Relaxed surfaces of CsMo35P28Sb14 (P-6)

Miller indices refer to the conventional cell with roughly a = 8.6 Å, c = 23.5 Å. A slab's termination, or an adsorbate's site, needn't be the most stable one. Unless it was free, the lattice is the bulk crystal's, which may come from another functional.

A (11-20) slab (3 Cs, 105 Mo, 84 P and 42 Sb atoms), relaxed in r2SCAN+rVV10 with the first 89 atoms held:
234
Lattice="14.8196 0 0 0 23.5617 0 0 0 29.2294" pbc="T T F"
Mo 8.468 0 12.475
P 13.408 1.59 12.474
Mo 8.468 3.17 12.474
P 13.406 4.783 12.476
Mo 8.47 6.328 12.468
Sb 13.4 8.392 12.483
Sb 13.4 15.17 12.483
Mo 8.47 17.234 12.468
P 13.406 18.778 12.476
Mo 8.468 20.392 12.474
P 13.408 21.972 12.474
Mo 5.293 0 13.086
P 10.232 1.589 13.086
Mo 5.293 3.17 13.086
P 10.231 4.782 13.087
Mo 5.288 6.327 13.083
Sb 10.23 8.425 13.085
Sb 10.23 15.136 13.085
Mo 5.288 17.234 13.083
P 10.231 18.779 13.087
Mo 5.293 20.392 13.086
P 10.232 21.972 13.086
Mo 2.117 0 13.697
P 7.057 1.59 13.697
Mo 2.118 3.17 13.697
P 7.057 4.783 13.695
Mo 2.122 6.328 13.702
Sb 7.054 8.392 13.686
Sb 7.054 15.17 13.686
Mo 2.122 17.234 13.702
P 7.057 18.778 13.695
Mo 2.118 20.392 13.697
P 7.057 21.972 13.697
Mo 13.761 0 14.308
P 3.882 1.589 14.308
Mo 13.761 3.17 14.308
P 3.883 4.782 14.309
Mo 13.761 6.327 14.314
Sb 3.882 8.425 14.311
Sb 3.882 15.136 14.311
Mo 13.761 17.234 14.314
P 3.883 18.779 14.309
Mo 13.761 20.392 14.308
P 3.882 21.972 14.308
Mo 10.585 0 14.92
P 0.706 1.589 14.919
Mo 10.585 3.17 14.919
P 0.706 4.782 14.917
Mo 10.59 6.327 14.917
Sb 0.708 8.425 14.917
Sb 0.708 15.136 14.917
Mo 10.59 17.234 14.917
P 0.706 18.779 14.917
Mo 10.585 20.392 14.919
P 0.706 21.972 14.919
Mo 7.41 0 15.531
P 12.35 1.589 15.531
Mo 7.41 3.17 15.531
P 12.35 4.781 15.531
Mo 7.41 6.323 15.531
Sb 12.35 8.428 15.531
Cs 7.41 11.781 15.531
Sb 12.35 15.134 15.531
Mo 7.41 17.239 15.531
P 12.35 18.781 15.531
Mo 7.41 20.391 15.531
P 12.35 21.973 15.531
Mo 4.234 0 16.142
P 9.174 1.59 16.142
Mo 4.233 3.17 16.142
P 9.176 4.783 16.143
Mo 4.227 6.328 16.143
Sb 9.186 8.392 16.144
Sb 9.186 15.17 16.144
Mo 4.227 17.234 16.143
P 9.176 18.778 16.143
Mo 4.233 20.392 16.142
P 9.174 21.972 16.142
Mo 1.061 6.328 16.746
Mo 1.061 17.234 16.746
Mo 1.059 0 16.753
P 5.998 1.59 16.752
Mo 1.058 3.17 16.752
P 5.996 4.783 16.754
Sb 5.99 8.392 16.761
Sb 5.99 15.17 16.761
P 5.996 18.778 16.754
Mo 1.058 20.392 16.752
P 5.998 21.972 16.752
Sb 14.524 8.378 8.037
Sb 14.524 15.184 8.037
Mo 1.303 0 8.58
Mo 1.358 3.138 8.566
Mo 1.358 20.424 8.566
P 3.226 4.747 8.655
Mo 1.294 6.191 8.7
Sb 2.556 8.598 8.749
Sb 2.556 14.964 8.749
Mo 1.294 17.371 8.7
P 3.226 18.814 8.655
P 3.203 1.549 8.753
P 3.203 22.013 8.753
Mo 12.776 3.137 9.039
Mo 12.776 20.424 9.039
Mo 12.799 0 9.075
P 14.54 4.635 9.289
Mo 13.07 6.46 9.297
Mo 13.07 17.102 9.297
P 14.54 18.927 9.289
P 14.553 1.586 9.356
P 14.553 21.976 9.356
Mo 9.577 0 9.674
Mo 9.63 3.211 9.69
Mo 9.63 20.35 9.69
P 11.382 4.832 9.92
Mo 9.672 6.423 9.936
Sb 11.394 8.574 9.865
Sb 11.394 14.987 9.865
Mo 9.672 17.139 9.936
P 11.382 18.73 9.92
P 11.3 1.572 9.983
P 11.3 21.99 9.983
Mo 6.367 0 10.273
Mo 6.368 3.212 10.295
Mo 6.368 20.35 10.295
Sb 8.054 8.596 10.421
Cs 14.33 11.781 10.374
Sb 8.054 14.965 10.421
P 8.112 4.774 10.516
Mo 6.448 6.359 10.505
Mo 6.448 17.202 10.505
P 8.112 18.787 10.516
P 8.094 1.606 10.593
Mo 3.065 6.324 10.616
Mo 3.065 17.238 10.616
P 8.094 21.956 10.593
Mo 3.17 0 10.715
Mo 3.16 3.176 10.676
Mo 3.16 20.385 10.676
Sb 4.831 8.488 11.051
Sb 4.831 15.074 11.051
Mo 14.723 6.282 11.212
Mo 14.723 17.28 11.212
Mo 14.81 0 11.256
P 4.919 1.592 11.263
Mo 14.803 3.158 11.266
P 4.86 4.786 11.262
P 4.86 18.775 11.262
Mo 14.803 20.404 11.266
P 4.919 21.97 11.263
Sb 1.622 8.436 11.708
Sb 1.622 15.126 11.708
Mo 11.651 0 11.847
Mo 11.648 3.172 11.836
Mo 11.648 20.39 11.836
P 1.735 1.597 11.883
P 1.739 4.786 11.897
Mo 11.599 6.341 11.896
Mo 11.599 17.221 11.896
P 1.739 18.775 11.897
P 1.735 21.965 11.883
P 2.821 1.579 17.341
Mo 12.681 3.155 17.35
P 2.803 4.77 17.296
P 2.803 18.791 17.296
Mo 12.681 20.407 17.35
P 2.821 21.983 17.341
Mo 12.667 0 17.353
Mo 12.701 6.34 17.41
Mo 12.701 17.221 17.41
Sb 2.854 8.462 17.5
Sb 2.854 15.1 17.5
Mo 9.493 0 17.918
P 14.449 1.566 17.941
Mo 9.493 3.156 17.926
P 14.454 4.753 17.894
Mo 9.526 6.302 17.947
Mo 9.526 17.259 17.947
P 14.454 18.809 17.894
Mo 9.493 20.406 17.926
P 14.449 21.996 17.941
Sb 14.472 8.406 18.09
Sb 14.472 15.156 18.09
Mo 6.367 0 18.542
Mo 6.365 3.157 18.53
P 11.231 4.756 18.513
Mo 6.382 6.251 18.536
Mo 6.382 17.31 18.536
P 11.231 18.806 18.513
Mo 6.365 20.404 18.53
P 11.232 1.582 18.568
P 11.232 21.98 18.568
Sb 11.31 8.382 18.894
Sb 11.31 15.18 18.894
Mo 3.184 0 19.125
Mo 3.17 3.151 19.103
Mo 3.133 6.209 19.142
Sb 8.089 8.392 19.076
Sb 8.089 15.17 19.076
Mo 3.133 17.353 19.142
Mo 3.17 20.411 19.103
P 8.159 1.569 19.319
P 8.185 4.778 19.266
P 8.185 18.784 19.266
P 8.159 21.993 19.319
Mo 14.815 0 19.741
Mo 0.001 3.139 19.736
Mo 0.001 20.423 19.736
P 4.96 1.601 19.808
P 4.955 4.776 19.794
Mo 14.628 6.17 19.779
Sb 4.882 8.247 19.784
Sb 4.882 15.315 19.784
Mo 14.628 17.392 19.779
P 4.955 18.786 19.794
P 4.96 21.961 19.808
Cs 14.581 11.781 20.02
Mo 11.782 3.182 20.232
Mo 11.782 20.38 20.232
Mo 11.696 0 20.266
Mo 12.121 6.037 20.255
Mo 12.121 17.525 20.255
P 1.783 1.59 20.414
P 1.731 4.74 20.423
Sb 1.565 8.175 20.448
Sb 1.565 15.387 20.448
P 1.731 18.822 20.423
P 1.783 21.972 20.414
P 13.339 1.582 20.92
P 13.339 21.98 20.92
Sb 13.129 8.273 21.277
Sb 13.129 15.289 21.277
P 13.521 4.494 21.381
P 13.521 19.068 21.381

A (11-21) slab (3 Cs, 105 Mo, 84 P and 42 Sb atoms), relaxed in r2SCAN+rVV10 with the first 123 atoms held:
234
Lattice="14.8196 0 0 7.4098 23.947 0 0 0 31.6434" pbc="T T F"
P 14.467 0.363 12.614
P 2.821 3.614 12.583
Sb 5.99 7.273 12.634
Sb 12.35 14.126 12.628
P 18.701 21.073 12.647
P 15.525 17.822 12.676
Mo 9.528 1.918 12.896
Mo 12.698 5.134 12.855
Mo 13.761 22.637 12.93
Mo 7.41 16.197 13.004
Mo 10.585 19.409 12.966
P 11.291 0.254 13.215
P 14.466 3.506 13.181
Sb 2.82 7.198 13.232
Sb 9.186 14.052 13.238
P 15.525 20.964 13.248
P 12.35 17.714 13.279
Mo 6.351 1.809 13.497
Mo 9.532 5.024 13.465
Mo 10.585 22.528 13.532
Mo 19.047 16.083 13.606
Mo 7.41 19.299 13.567
P 8.116 0.144 13.816
P 11.293 3.395 13.786
Sb 14.463 7.058 13.817
Sb 5.99 13.942 13.845
P 12.35 20.855 13.849
P 9.176 17.603 13.881
Mo 3.176 1.699 14.098
Mo 6.351 4.914 14.066
Mo 7.41 22.418 14.133
Mo 15.88 15.975 14.199
Mo 19.053 19.19 14.169
P 4.94 0.035 14.417
P 8.116 3.287 14.384
Sb 11.292 6.979 14.439
Sb 17.639 13.801 14.431
P 5.996 17.493 14.483
P 9.174 20.745 14.451
Mo 14.82 1.591 14.7
Mo 3.181 4.807 14.66
Mo 19.054 22.309 14.735
Mo 12.698 15.866 14.804
Mo 15.878 19.081 14.769
P 4.94 3.176 14.987
Sb 8.118 6.871 15.035
Sb 14.463 13.727 15.028
P 9.174 23.874 15.019
P 17.641 17.385 15.084
P 20.818 20.636 15.051
Mo 11.643 1.481 15.301
Mo 14.82 4.693 15.263
Mo 15.878 22.2 15.336
Mo 9.532 15.754 15.413
Mo 12.702 18.972 15.371
P 1.767 3.069 15.59
Sb 4.94 6.764 15.639
Sb 11.292 13.582 15.638
P 20.818 23.765 15.619
P 14.466 17.276 15.682
P 17.642 20.527 15.653
Mo 8.468 1.372 15.901
Mo 11.637 4.588 15.867
Mo 12.703 22.091 15.937
Mo 6.351 15.646 16.015
Mo 9.528 18.863 15.973
P 13.406 2.959 16.192
Sb 16.595 6.619 16.237
Cs 14.82 10.063 16.238
Sb 8.118 13.474 16.234
P 17.642 23.655 16.221
P 11.293 17.167 16.287
P 14.467 20.417 16.255
Mo 5.293 1.263 16.504
Mo 8.47 4.481 16.46
Mo 9.527 21.982 16.539
Mo 18 15.538 16.608
Mo 6.351 18.754 16.574
P 10.231 2.849 16.793
Sb 13.4 6.509 16.844
Sb 4.94 13.362 16.837
P 14.467 23.546 16.823
P 8.116 17.058 16.885
P 11.291 20.309 16.856
Mo 2.118 1.154 17.105
Mo 5.288 4.37 17.065
Mo 21.171 21.873 17.139
Mo 14.82 15.433 17.213
Mo 17.995 18.645 17.175
P 7.057 2.742 17.391
Sb 10.23 6.434 17.442
Sb 16.595 13.288 17.447
P 11.291 23.436 17.424
P 19.759 16.95 17.488
P 8.116 20.2 17.457
Mo 13.761 1.044 17.706
Mo 2.122 4.26 17.674
Mo 17.995 21.763 17.741
Mo 11.637 15.318 17.815
Mo 14.82 18.535 17.776
P 3.883 2.631 17.995
Sb 7.054 6.294 18.027
P 8.116 23.327 18.025
Sb 13.4 13.177 18.054
P 16.586 16.838 18.09
P 19.759 20.091 18.059
Mo 10.585 0.935 18.307
Mo 13.761 4.15 18.276
Mo 14.82 21.654 18.343
Mo 8.47 15.211 18.408
Mo 11.643 18.426 18.378
P 15.525 2.522 18.593
Sb 3.882 6.215 18.648
Sb 10.23 13.037 18.641
P 19.759 23.217 18.626
P 13.406 16.729 18.692
P 16.583 19.98 18.66
Mo 7.41 0.827 18.909
Mo 10.59 4.042 18.869
Mo 11.644 21.545 18.944
Mo 5.288 15.102 19.013
Mo 8.468 18.317 18.978
P 12.35 2.411 19.197
Sb 5.01 14.998 8.158
Sb 16.876 14.778 8.498
Mo 18.355 17.149 8.751
P 20.257 18.633 8.905
Mo 18.322 20.147 9.141
Mo 15.145 16.776 9.273
Sb 13.448 14.589 9.39
P 16.658 18.555 9.429
Mo 14.902 20.057 9.598
P 20.174 21.683 9.579
Mo 18.248 23.213 9.683
Sb 10.185 14.457 9.945
Mo 11.772 16.702 9.866
P 12.723 0.778 10.141
Mo 10.902 2.399 10.246
P 13.494 18.252 10.178
Mo 11.751 19.877 10.222
P 16.676 21.536 10.2
Mo 14.924 23.148 10.19
Mo 8.557 16.622 10.454
Sb 6.961 14.415 10.585
Mo 5.208 16.665 10.589
P 9.288 0.705 10.743
Mo 7.509 2.283 10.714
P 12.796 3.947 10.671
P 10.214 18.197 10.74
Sb 9.302 7.626 10.785
Mo 8.475 19.763 10.807
P 13.429 21.436 10.805
Mo 11.705 23.026 10.777
Mo 10.844 5.346 10.916
Mo 16.866 16.512 11.115
P 9.271 3.721 11.242
Mo 20.111 19.737 11.198
Sb 18.649 14.349 11.311
P 6.016 0.583 11.37
Mo 4.338 2.237 11.397
Sb 12.147 7.668 11.448
P 10.213 21.283 11.395
Mo 8.493 22.918 11.357
P 6.984 18.041 11.497
Mo 7.819 5.49 11.583
Mo 13.725 16.392 11.808
Mo 16.918 19.633 11.756
Mo 20.126 22.848 11.784
P 2.812 0.488 11.95
P 6.113 3.768 11.89
Sb 15.5 14.238 11.933
Mo 1.104 2.112 11.955
Mo 4.348 5.248 12.044
P 18.662 17.934 12.103
P 7.046 21.185 12.061
Mo 12.72 2.034 12.33
Mo 13.768 19.522 12.343
Mo 16.937 22.747 12.335
Mo 10.587 16.28 12.354
Mo 15.965 5.161 12.603
Cs 8.332 10.371 13.405
Sb 7.026 13.004 19.227
P 16.582 23.096 19.199
P 13.387 19.859 19.262
Sb 15.543 6.127 19.357
P 10.277 16.585 19.371
Mo 4.214 0.713 19.462
Mo 7.426 3.937 19.527
Mo 20.115 18.209 19.517
Mo 8.495 21.435 19.505
Mo 16.755 15.066 19.615
P 9.18 2.289 19.723
P 13.379 22.998 19.82
Sb 18.487 12.952 19.866
P 7.073 16.48 19.912
Mo 4.243 3.811 20.029
Sb 12.392 5.991 19.995
Cs 5.635 9.435 19.971
P 10.287 19.739 20.001
Mo 1.083 0.603 20.054
Mo 14.265 15.06 20.081
Mo 16.957 18.098 20.142
Mo 20.124 21.325 20.092
P 5.948 2.187 20.334
Sb 15.218 12.612 20.448
P 18.694 16.382 20.508
P 7.082 19.652 20.488
Mo 12.708 0.482 20.648
Mo 15.916 3.639 20.619
Sb 9.194 5.874 20.588
Mo 13.934 17.996 20.635
P 10.288 22.853 20.552
Mo 16.943 21.218 20.69
P 7.092 22.784 21.04
P 2.904 2.069 21.063
P 18.731 19.53 21.086
Mo 12.663 3.494 21.246
Mo 13.838 21.128 21.204
Mo 9.545 0.367 21.254
Sb 6.029 5.665 21.341
Sb 2.81 5.633 21.55
P 15.617 16.425 21.451
P 14.494 1.962 21.604
P 15.484 19.457 21.589
Mo 6.5 0.325 21.744
P 18.73 22.655 21.651
Mo 9.343 3.349 21.825
P 15.473 22.579 22.133
P 11.261 1.821 22.232
Sb 14.42 5.377 22.221
Mo 6.86 3.142 22.274
Sb 11.062 5.225 22.86
P 8.236 1.408 23.116
Sb 7.866 5.182 23.666

A (11-22) slab (3 Cs, 105 Mo, 84 P and 42 Sb atoms), relaxed in r2SCAN+rVV10 with the first 80 atoms held:
234
Lattice="14.8196 0 0 0 25.0672 0 0 0 28.1445" pbc="T T F"
Mo 2.122 15.362 11.912
Mo 9.532 3.652 12.211
Mo 3.176 0.268 12.277
P 11.293 1.992 12.254
Sb 2.82 5.834 12.347
Sb 0.708 12.977 12.338
Mo 11.644 21.938 12.344
P 4.94 23.64 12.312
P 7.057 16.817 12.432
Mo 5.293 18.541 12.411
P 13.408 20.235 12.375
Mo 13.761 15.155 12.487
P 8.116 1.784 12.826
Mo 6.351 3.442 12.786
Mo 0 0.06 12.852
Sb 14.463 5.597 12.9
Sb 12.35 12.765 12.914
Mo 8.468 21.73 12.918
P 1.764 23.433 12.887
P 3.883 16.608 13.01
Mo 2.118 18.333 12.986
P 10.232 20.027 12.951
Mo 10.59 14.949 13.054
P 4.94 1.574 13.402
Mo 3.181 3.236 13.353
Mo 11.643 24.918 13.427
Sb 11.292 5.415 13.499
Sb 9.186 12.589 13.503
P 7.057 19.818 13.525
Mo 5.293 21.521 13.493
P 13.408 23.224 13.461
Mo 7.41 14.743 13.633
P 0.706 16.401 13.582
Mo 13.761 18.124 13.56
Mo 0 3.023 13.928
P 1.767 1.367 13.978
P 10.232 23.015 14.036
Mo 8.468 24.709 14
Sb 8.118 5.208 14.069
Sb 5.99 12.378 14.083
Mo 10.585 17.916 14.134
P 3.882 19.61 14.1
Mo 2.117 21.312 14.067
Mo 4.227 14.529 14.207
P 12.35 16.192 14.159
Mo 11.637 2.819 14.506
P 13.406 1.158 14.553
Sb 4.94 5.001 14.646
Sb 2.82 12.142 14.638
Mo 13.761 21.104 14.641
P 7.057 22.807 14.61
Mo 5.293 24.5 14.575
P 9.176 15.981 14.733
Mo 7.41 17.706 14.709
P 0.706 19.401 14.674
Mo 1.061 14.323 14.773
P 10.231 0.949 15.126
Mo 8.47 2.613 15.072
Mo 2.118 24.292 15.15
Sb 1.776 4.758 15.211
Sb 14.463 11.968 15.213
P 12.35 19.193 15.248
Mo 10.585 20.895 15.217
P 3.882 22.598 15.185
P 5.996 15.773 15.308
Mo 4.233 17.498 15.284
Mo 12.698 14.114 15.352
Mo 5.288 2.402 15.65
P 7.057 0.742 15.698
Mo 13.761 24.083 15.724
Sb 13.4 4.547 15.791
Cs 0 8.153 15.791
Sb 11.292 11.723 15.79
P 9.174 18.983 15.823
Mo 7.41 20.687 15.791
P 0.706 22.389 15.758
Mo 9.532 13.902 15.933
P 2.821 15.565 15.883
Mo 1.058 17.29 15.857
Mo 2.122 2.192 16.232
Sb 0.418 4.571 7.121
Sb 6.828 3.526 7.407
P 11.99 3.451 7.686
Sb 4.786 14.502 7.743
P 0.539 1.48 7.885
P 4.376 3.221 8.15
P 12.245 24.638 8.239
Sb 9.119 5.828 8.252
Sb 7.774 14.132 8.282
P 5.551 21.264 8.384
P 13.973 17.856 8.497
Mo 4.336 23.209 8.634
Mo 11.015 1.531 8.677
Mo 2.066 3.168 8.694
Mo 12.769 19.829 8.701
P 9.259 24.788 8.831
P 2.771 21.367 8.885
Mo 7.53 1.426 9.043
Mo 6.393 16.328 8.998
P 11.269 17.937 9.005
Mo 13.903 2.989 9.105
Mo 1.104 23.118 9.077
Mo 9.592 19.693 9.227
Sb 2.245 5.892 9.278
Sb 1.63 13.983 9.267
P 6.142 24.62 9.32
P 8.201 17.828 9.392
P 14.602 21.2 9.369
Mo 3.377 16.091 9.454
Mo 4.356 1.213 9.567
Mo 12.781 22.889 9.625
Mo 11.113 4.319 9.704
Sb 13.78 5.658 9.749
Mo 6.378 19.532 9.676
Mo 14.806 16.167 9.798
Sb 13.335 13.819 9.859
P 9.351 2.711 9.963
Mo 7.598 4.368 9.98
P 11.293 21.093 10.034
P 2.83 24.449 9.994
P 4.898 17.747 10.087
Mo 1.082 1.05 10.156
Mo 3.178 19.355 10.23
Mo 9.565 22.712 10.177
Sb 10.204 13.673 10.416
Mo 11.684 15.971 10.364
Mo 4.221 4.162 10.475
Mo 12.627 0.839 10.556
P 6.06 2.597 10.561
P 8.078 20.888 10.644
Mo 6.304 22.547 10.624
P 14.465 24.228 10.606
P 1.753 17.46 10.678
Mo 14.794 19.158 10.701
Mo 8.403 15.785 10.752
Sb 9.47 6.322 11.029
P 2.829 2.363 11.118
Mo 1.021 4.014 11.078
Sb 6.914 13.415 11.052
Mo 9.55 0.64 11.171
Mo 3.157 22.344 11.181
P 11.295 24.002 11.191
Mo 5.248 15.651 11.322
Mo 11.611 18.961 11.26
P 4.917 20.63 11.265
Cs 4.133 9.454 11.362
P 13.388 17.248 11.36
Sb 6.039 6.002 11.494
Sb 3.873 13.282 11.609
Mo 6.355 0.463 11.708
P 14.389 2.169 11.659
Mo 12.661 3.819 11.708
P 8.088 23.812 11.728
Mo 8.47 18.761 11.806
P 1.746 20.422 11.808
Mo 0.016 22.137 11.766
P 10.191 17.013 11.865
P 3.876 0.575 16.206
P 12.338 22.207 16.334
Mo 10.553 23.873 16.281
Cs 7.106 7.994 16.447
P 14.458 15.387 16.43
Mo 12.681 17.111 16.426
P 5.986 18.814 16.368
Mo 4.21 20.499 16.355
Mo 6.338 13.724 16.513
Sb 10.229 4.225 16.599
P 0.7 0.37 16.763
Mo 13.757 1.969 16.803
P 9.145 21.984 16.838
Mo 7.372 23.669 16.84
Sb 8.17 11.638 16.889
P 11.269 15.164 16.941
P 2.8 18.588 16.89
Mo 1.067 20.313 16.909
Mo 9.556 16.918 16.968
Sb 6.905 4.193 17.058
Mo 3.246 13.51 17.056
P 12.334 0.133 17.287
Sb 5.024 11.243 17.269
Mo 4.243 23.521 17.399
Mo 10.589 1.665 17.463
P 8.107 15.04 17.511
Mo 6.389 16.759 17.531
P 14.447 18.412 17.519
Mo 12.727 20.144 17.509
P 5.944 21.781 17.456
Mo 0.041 13.339 17.625
Sb 1.647 10.965 17.807
Mo 7.377 1.55 17.863
Mo 1.077 23.315 17.981
P 9.09 24.984 17.995
Sb 13.369 11.008 18.068
Mo 3.212 16.548 18.111
Mo 9.539 19.927 18.057
Mo 11.81 13.186 18.192
P 5.002 14.884 18.201
P 2.865 21.631 18.188
P 11.343 18.247 18.26
Mo 4.135 1.382 18.367
Sb 2.579 3.694 18.547
Mo 12.763 23.168 18.509
Mo 0.13 16.339 18.615
Mo 6.433 19.717 18.555
P 14.535 21.402 18.725
P 5.991 24.828 18.668
Mo 1.108 1.271 18.839
P 1.803 14.62 18.785
P 8.169 17.992 18.769
Mo 2.91 19.416 19.04
Mo 9.355 22.833 19.006
Sb 14.344 3.606 19.076
Mo 8.122 13.255 19.098
Mo 11.44 16.034 19.086
Mo 13.016 1.227 19.239
P 11.31 21.375 19.227
P 2.823 24.667 19.196
Mo 5.445 12.907 19.289
P 13.435 14.618 19.272
P 4.939 17.994 19.282
Mo 2.876 12.667 19.382
Mo 6.638 22.67 19.449
Mo 0.458 19.255 19.515
Sb 5.884 3.049 19.62
Mo 8.84 15.884 19.583
Sb 10.806 2.927 19.824
Sb 10.212 11.5 19.768
P 14.5 24.52 19.757
P 8.13 20.888 19.903
P 10.343 13.998 19.973
P 1.82 17.341 20.067
Sb 10.78 24.991 20.193
Sb 7.061 12.858 21.529
Sb 4.245 12.725 21.737

A (10-10) slab (2 Cs, 70 Mo, 56 P and 28 Sb atoms), relaxed in r2SCAN+rVV10 with the first 66 atoms held:
156
Lattice="8.5561 0 0 0 23.5617 0 0 0 30.4985" pbc="T T F"
Mo 7.333 0 12.429
Mo 7.334 3.17 12.429
Mo 7.339 6.327 12.429
Mo 7.339 17.234 12.429
Mo 7.334 20.392 12.429
P 5.5 1.59 12.782
P 5.502 4.783 12.784
Sb 5.509 8.392 12.79
Sb 5.509 15.17 12.79
P 5.502 18.778 12.784
P 5.5 21.972 12.782
Mo 1.834 0 13.487
Mo 1.834 3.17 13.488
Mo 1.83 6.327 13.492
Mo 1.83 17.234 13.492
Mo 1.834 20.392 13.488
P 0 1.589 13.84
P 0 4.781 13.84
Sb 0 8.428 13.84
Sb 0 15.134 13.84
P 0 18.781 13.84
P 0 21.973 13.84
Mo 4.889 0 14.546
Mo 4.89 3.17 14.547
Mo 4.89 20.392 14.547
Mo 4.891 6.328 14.553
Mo 4.891 17.234 14.553
P 3.056 1.589 14.899
P 3.057 4.782 14.897
Sb 3.059 8.425 14.898
Sb 3.059 15.136 14.898
P 3.057 18.779 14.897
P 3.056 21.972 14.899
Mo 7.945 0 15.605
Mo 7.945 3.17 15.605
Mo 7.943 6.327 15.6
Mo 7.943 17.234 15.6
Mo 7.945 20.392 15.605
P 6.112 1.589 15.958
P 6.113 4.782 15.959
Sb 6.111 8.425 15.961
Sb 6.111 15.136 15.961
P 6.113 18.779 15.959
P 6.112 21.972 15.958
Mo 2.445 0 16.663
Mo 2.445 3.17 16.662
Mo 2.45 6.328 16.658
Mo 2.45 17.234 16.658
Mo 2.445 20.392 16.662
P 0.611 1.59 17.017
P 0.612 4.783 17.014
Sb 0.614 8.392 17.005
Sb 0.614 15.17 17.005
P 0.612 18.778 17.014
P 0.611 21.972 17.017
Mo 5.5 0 17.722
Mo 5.499 3.17 17.722
Mo 5.494 6.328 17.72
Mo 5.494 17.234 17.72
Mo 5.499 20.392 17.722
P 3.667 1.589 18.075
P 3.665 4.782 18.075
Sb 3.665 8.425 18.072
Sb 3.665 15.136 18.072
P 3.665 18.779 18.075
P 3.667 21.972 18.075
P 1.46 1.533 8.425
P 1.438 4.683 8.351
P 1.438 18.879 8.351
P 1.46 22.029 8.425
Mo 3.313 3.1 8.506
Sb 1.916 8.489 8.541
Sb 1.916 15.073 8.541
Mo 3.313 20.462 8.506
Mo 3.385 0 8.56
Mo 3.335 6.155 8.714
Mo 3.335 17.407 8.714
Sb 4.929 8.422 8.852
Sb 4.929 15.14 8.852
P 4.912 4.569 9.295
P 4.912 18.993 9.295
Mo 6.695 0 9.496
P 4.891 1.578 9.533
Mo 6.726 3.128 9.47
Mo 6.726 20.434 9.47
P 4.891 21.984 9.533
Mo 6.42 6.295 9.664
Mo 6.42 17.266 9.664
Mo 1.272 6.288 10.319
Mo 1.272 17.273 10.319
Mo 1.25 0 10.387
Mo 1.233 3.168 10.366
Mo 1.233 20.394 10.366
Sb 7.97 8.415 10.455
Sb 7.97 15.146 10.455
P 7.994 1.572 10.697
P 7.973 4.778 10.678
P 7.973 18.783 10.678
P 7.994 21.99 10.697
Cs 4.599 11.781 10.963
Mo 4.408 6.333 11.24
Mo 4.408 17.228 11.24
Mo 4.326 0 11.366
Mo 4.326 3.174 11.351
Mo 4.326 20.388 11.351
Sb 2.549 8.421 11.58
Sb 2.549 15.14 11.58
P 2.503 1.597 11.747
P 2.503 21.965 11.747
P 2.493 4.788 11.753
P 2.493 18.773 11.753
Mo 0.007 0 18.773
Mo 0.005 3.16 18.782
Mo 8.534 6.332 18.845
Mo 8.534 17.229 18.845
Mo 0.005 20.401 18.782
Cs 0.239 11.781 18.931
P 6.718 1.575 19.12
P 6.72 4.749 19.076
P 6.72 18.813 19.076
P 6.718 21.987 19.12
Sb 6.68 8.411 19.274
Sb 6.68 15.151 19.274
Mo 3.079 0 19.794
Mo 3.084 3.157 19.798
Mo 3.092 6.306 19.838
Mo 3.092 17.256 19.838
Mo 3.084 20.405 19.798
P 1.264 1.579 20.168
P 1.292 4.766 20.154
P 1.292 18.796 20.154
P 1.264 21.983 20.168
Sb 1.209 8.324 20.488
Sb 1.209 15.238 20.488
Mo 6.075 0 20.844
Mo 6.068 3.145 20.842
Mo 6.068 20.417 20.842
Mo 6.278 6.181 20.909
Mo 6.278 17.381 20.909
P 4.249 4.775 21.308
Sb 4.506 8.253 21.327
Sb 4.506 15.309 21.327
P 4.249 18.787 21.308
P 4.187 1.576 21.358
P 4.187 21.986 21.358
Mo 0.474 3.165 21.745
Mo 0.117 6.049 21.743
Mo 0.117 17.513 21.743
Mo 0.474 20.397 21.745
Mo 0.558 0 21.786
P 7.38 1.574 22.202
P 7.38 21.988 22.202
P 7.156 4.473 22.637
Sb 7.577 8.327 22.561
Sb 7.577 15.235 22.561
P 7.156 19.089 22.637
